Relaxed structures: Cmcm ZrSi(001) on P-3m1 PtTe2(0001)

6 cells of ZrSi(001) on 8 of PtTe2(0001), with [110] along [5-4-10]; the film is strained by +1.5% and −0.5% in the plane and +0.1% along its normal. The learned potential PET-MAD placed the film on the substrate, for up to three pairs of terminations. DFT then relaxed up to 6 Å on each side of the interface, with the rest of the substrate held and the rest of the film rigid, and the same atoms of each slab alone.

The interface (24 Pt, 42 Si, 48 Te and 42 Zr atoms), relaxed in r2SCAN+rVV10:
156
Lattice="-2.0212 10.5025 0 -10.1061 -3.5008 0 0 0 40.32" pbc="T T F"
Te -8.089 -2.338 6.633
Te -10.11 1.163 6.633
Te -6.068 1.163 6.633
Te -2.026 1.163 6.633
Te -8.089 4.663 6.633
Te -4.047 4.663 6.633
Te -6.068 8.164 6.633
Te -2.026 8.164 6.633
Pt -8.088 -0.005 8.015
Pt -4.046 -0.005 8.015
Pt -10.109 3.496 8.015
Pt -6.067 3.496 8.015
Pt -2.025 3.496 8.015
Pt -8.088 6.997 8.015
Pt -4.046 6.997 8.015
Pt -2.025 10.498 8.015
Te -10.111 -1.171 9.374
Te -6.068 -1.171 9.374
Te -8.089 2.33 9.374
Te -4.047 2.33 9.374
Te -10.111 5.831 9.374
Te -6.068 5.831 9.374
Te -2.026 5.831 9.374
Te -4.047 9.332 9.374
Te -8.085 -2.334 12.024
Te -10.106 1.167 12.024
Te -6.064 1.167 12.024
Te -2.021 1.167 12.024
Te -8.085 4.668 12.024
Te -4.042 4.668 12.024
Te -6.064 8.169 12.024
Te -2.021 8.169 12.024
Pt -8.085 0 13.386
Pt -4.042 0 13.386
Pt 0 0 13.386
Pt -10.106 3.501 13.386
Pt -6.064 3.501 13.386
Pt -2.021 3.501 13.386
Pt -8.085 7.002 13.386
Pt -4.042 7.002 13.386
Te -10.106 -1.167 14.749
Te -6.064 -1.167 14.749
Te -8.085 2.334 14.749
Te -4.042 2.334 14.749
Te -10.106 5.835 14.749
Te -6.064 5.835 14.749
Te -2.021 5.835 14.749
Te -4.042 9.336 14.749
Te -8.092 4.699 17.211
Te -6.115 8.137 17.188
Te -2.055 8.219 17.202
Te -10.07 1.113 17.253
Te -4.008 4.633 17.251
Te -8.191 -2.323 17.419
Te -6.022 1.132 17.403
Te -2.107 1.176 17.519
Pt -10.106 3.49 18.465
Pt -4.069 6.978 18.517
Pt -6.038 3.537 18.555
Pt -8.111 0.06 18.738
Pt -2.001 3.586 18.695
Pt -8.158 6.996 18.654
Pt -4.117 -0.068 18.768
Pt -0.098 -0.007 18.811
Te -6.085 5.845 19.946
Te -1.984 5.963 19.926
Te -8.101 2.49 19.995
Te -10.228 5.668 20.06
Te -4.169 9.166 20.084
Te -6.115 -1.239 20.162
Te -10.119 -1.037 20.266
Te -4.085 2.706 20.341
Zr -4.218 -0.517 22.331
Zr -7.958 0.031 22.26
Zr -1.553 4.104 22.324
Si -1.987 1.256 22.44
Si -5.785 1.844 22.431
Si -9.481 2.449 22.43
Zr -2.498 9.383 22.437
Si -8.372 -2.791 22.476
Zr -5.225 4.681 22.494
Si -3.065 6.545 22.466
Si -6.735 7.154 22.49
Zr -8.922 5.288 22.57
Si -2.275 -0.245 24.298
Si -5.998 0.323 24.276
Si -9.688 0.909 24.266
Zr -3.753 2.251 24.334
Zr -7.468 2.854 24.331
Zr -11.171 3.443 24.336
Si -3.245 5.009 24.31
Si -6.952 5.618 24.349
Si -10.692 6.197 24.341
Zr -10.149 -1.824 24.353
Zr -4.765 7.529 24.36
Zr -8.466 8.108 24.374
Si -8.409 -2.775 26.228
Zr -4.234 -0.609 26.195
Zr -7.942 -0.025 26.194
Si -2.012 1.302 26.21
Si -5.722 1.877 26.201
Si -9.429 2.454 26.204
Zr -1.529 4.053 26.201
Zr -5.227 4.639 26.208
Zr -8.94 5.222 26.213
Si -3.018 6.546 26.218
Si -6.72 7.143 26.232
Zr -2.546 9.306 26.205
Zr -10.148 -1.809 28.087
Si -2.271 -0.231 28.086
Si -5.977 0.352 28.086
Si -9.682 0.936 28.086
Zr -3.747 2.275 28.087
Zr -7.453 2.858 28.087
Zr -11.159 3.442 28.087
Si -3.282 5.02 28.086
Si -6.987 5.604 28.086
Si -10.693 6.187 28.086
Zr -4.758 7.526 28.087
Zr -8.463 8.11 28.087
Si -8.409 -2.776 29.949
Zr -4.235 -0.626 29.941
Zr -7.94 -0.043 29.941
Si -2.008 1.308 29.949
Si -5.714 1.892 29.949
Si -9.42 2.475 29.949
Zr -1.54 4.042 29.941
Zr -5.245 4.625 29.941
Zr -8.951 5.209 29.941
Si -3.019 6.56 29.949
Si -6.725 7.143 29.949
Zr -2.55 9.293 29.941
Si -2.265 -0.225 31.803
Si -5.971 0.358 31.803
Si -9.677 0.942 31.803
Si -3.276 5.026 31.803
Si -6.982 5.609 31.803
Si -10.687 6.193 31.803
Zr -10.153 -1.81 31.852
Zr -3.752 2.275 31.852
Zr -7.458 2.858 31.852
Zr -11.163 3.442 31.852
Zr -4.763 7.526 31.852
Zr -8.468 8.109 31.852
Zr -4.23 -0.622 33.557
Zr -7.936 -0.038 33.557
Zr -1.535 4.046 33.557
Zr -5.241 4.63 33.557
Zr -8.947 5.213 33.557
Zr -2.546 9.297 33.557
Si -2.039 1.14 33.755
Si -5.745 1.724 33.755
Si -9.45 2.307 33.755
Si -3.05 6.391 33.755
Si -6.755 6.975 33.755
Si -10.461 7.558 33.755

The strained slab of Cmcm ZrSi(001) alone (42 Si and 42 Zr atoms), relaxed in r2SCAN+rVV10:
84
Lattice="-2.0212 10.5025 0 -10.1061 -3.5008 0 0 0 25.6" pbc="T T F"
Si -8.444 -2.924 7.111
Si -2.043 1.16 7.111
Si -5.749 1.744 7.111
Si -9.455 2.327 7.111
Si -3.054 6.411 7.111
Si -6.76 6.995 7.111
Zr -4.237 -0.606 7.319
Zr -7.942 -0.023 7.318
Zr -1.542 4.061 7.318
Zr -5.247 4.645 7.318
Zr -8.953 5.228 7.318
Zr -2.552 9.313 7.319
Zr -10.164 -1.823 9.021
Zr -3.763 2.261 9.021
Zr -7.469 2.845 9.021
Zr -11.174 3.428 9.021
Zr -4.774 7.513 9.021
Zr -8.479 8.096 9.021
Si -2.275 -0.237 9.068
Si -5.98 0.347 9.068
Si -9.686 0.93 9.068
Si -3.285 5.014 9.068
Si -6.991 5.598 9.068
Si -10.696 6.181 9.068
Si -8.417 -2.774 10.927
Zr -4.236 -0.611 10.931
Zr -7.942 -0.027 10.931
Si -2.016 1.31 10.927
Si -5.722 1.894 10.927
Si -9.427 2.477 10.927
Zr -1.541 4.057 10.931
Zr -5.247 4.641 10.931
Zr -8.952 5.224 10.931
Si -3.027 6.562 10.927
Si -6.732 7.145 10.927
Zr -2.552 9.308 10.931
Zr -10.157 -1.811 12.801
Si -2.28 -0.233 12.8
Si -5.986 0.351 12.8
Si -9.691 0.934 12.8
Zr -3.756 2.273 12.801
Zr -7.462 2.857 12.801
Zr -11.167 3.44 12.801
Si -3.291 5.019 12.8
Si -6.996 5.602 12.8
Si -10.702 6.185 12.8
Zr -4.767 7.525 12.801
Zr -8.472 8.108 12.801
Si -8.418 -2.778 14.663
Zr -4.244 -0.628 14.656
Zr -7.949 -0.044 14.656
Si -2.017 1.307 14.663
Si -5.723 1.89 14.663
Si -9.428 2.474 14.663
Zr -1.548 4.04 14.656
Zr -5.254 4.624 14.656
Zr -8.96 5.207 14.656
Si -3.028 6.558 14.663
Si -6.734 7.142 14.663
Zr -2.559 9.291 14.656
Si -2.274 -0.227 16.517
Si -5.98 0.356 16.517
Si -9.685 0.94 16.517
Si -3.285 5.024 16.517
Si -6.99 5.608 16.517
Si -10.696 6.191 16.517
Zr -10.162 -1.811 16.566
Zr -3.761 2.273 16.566
Zr -7.467 2.856 16.566
Zr -11.172 3.44 16.566
Zr -4.772 7.524 16.566
Zr -8.477 8.108 16.566
Zr -4.239 -0.623 18.271
Zr -7.945 -0.04 18.271
Zr -1.544 4.045 18.271
Zr -5.25 4.628 18.271
Zr -8.955 5.212 18.271
Zr -2.555 9.296 18.271
Si -2.048 1.139 18.469
Si -5.754 1.722 18.469
Si -9.459 2.305 18.469
Si -3.059 6.39 18.469
Si -6.764 6.973 18.469
Si -10.47 7.557 18.469
